Relaxed point defects in BeLiAl3Si33C36 (Cm)

Each is one defect in a periodic cell, named by the atoms that it adds and removes. Nearby atoms may have rearranged, and its site needn't be the most stable one. Unless it was free, the lattice is the bulk crystal's, which may come from another functional.

One Si vacancy (Al3BeC36LiSi32), relaxed in r2SCAN:
73
Lattice="0 9.2999 0 8.0643 -4.65 0.0004 8.0656 -13.9499 -10.1403" pbc="T T T"
Al 9.841 -13.957 -10.126
Si 12.541 -12.389 -10.135
Si 15.235 -10.841 -10.123
C 9.86 -10.798 -8.271
C 12.405 -9.279 -8.305
C 9.858 -7.766 -8.274
C 7.212 -6.237 -8.253
C 7.201 -3.021 -8.277
C 12.546 -12.378 -8.246
C 7.16 -9.282 -8.248
C 12.538 -6.185 -8.248
C 9.836 -4.623 -8.102
Be 9.024 -6.227 -7.99
Al 6.166 -4.618 -7.668
Si 8.976 -3.002 -7.652
Si 11.634 -10.83 -7.622
Si 8.952 -9.254 -7.618
Si 6.29 -7.717 -7.608
Si 11.61 -7.718 -7.619
Si 11.641 -4.637 -7.584
Si 6.27 -1.537 -7.611
Li 8.157 -4.818 -6.618
C 11.646 -10.841 -5.712
C 8.958 -9.292 -5.714
C 6.268 -7.749 -5.701
C 11.652 -7.742 -5.709
C 11.769 -4.636 -5.717
C 8.909 -3.026 -5.74
C 6.271 -1.545 -5.707
C 6.285 -4.65 -5.643
C 8.927 -6.241 -5.474
Si 9.866 -7.772 -5.08
Si 4.492 -4.644 -5.079
Si 7.157 -3.071 -5.054
Si 4.491 -1.536 -5.08
Si 9.843 -1.546 -5.095
Si 7.166 0.003 -5.08
Si 4.49 1.557 -5.082
Si 7.107 -6.233 -5.025
Al 9.945 -4.592 -5.047
C 9.851 -7.75 -3.17
C 4.473 -4.644 -3.175
C 7.167 -3.085 -3.165
C 4.481 -1.544 -3.181
C 9.849 -1.549 -3.195
C 7.164 0.005 -3.182
C 4.479 1.558 -3.178
C 7.163 -6.206 -3.134
C 9.851 -4.652 -3.048
Si 2.683 4.643 -2.56
Si 8.05 -4.64 -2.51
Si 5.372 -3.091 -2.536
Si 2.695 -1.558 -2.518
Si 8.064 -1.54 -2.545
Si 5.37 0.006 -2.542
Si 8.063 1.544 -2.536
Si 2.692 1.57 -2.521
Si 5.356 3.106 -2.526
C 2.671 4.651 -0.676
C 7.962 -4.639 -0.644
C 5.369 -3.09 -0.636
C 2.73 -1.627 -0.649
C 8.061 -1.533 -0.649
C 5.369 0.008 -0.635
C 2.729 1.64 -0.644
C 8.061 1.551 -0.643
C 5.364 3.109 -0.629
Si 7.16 -3.086 -0.003
Si 4.471 -1.549 -0.002
Si 7.161 0.01 -0.005
Si 1.787 3.12 -0.02
Si 4.45 4.664 -0.021
Si 1.79 6.2 -0.013
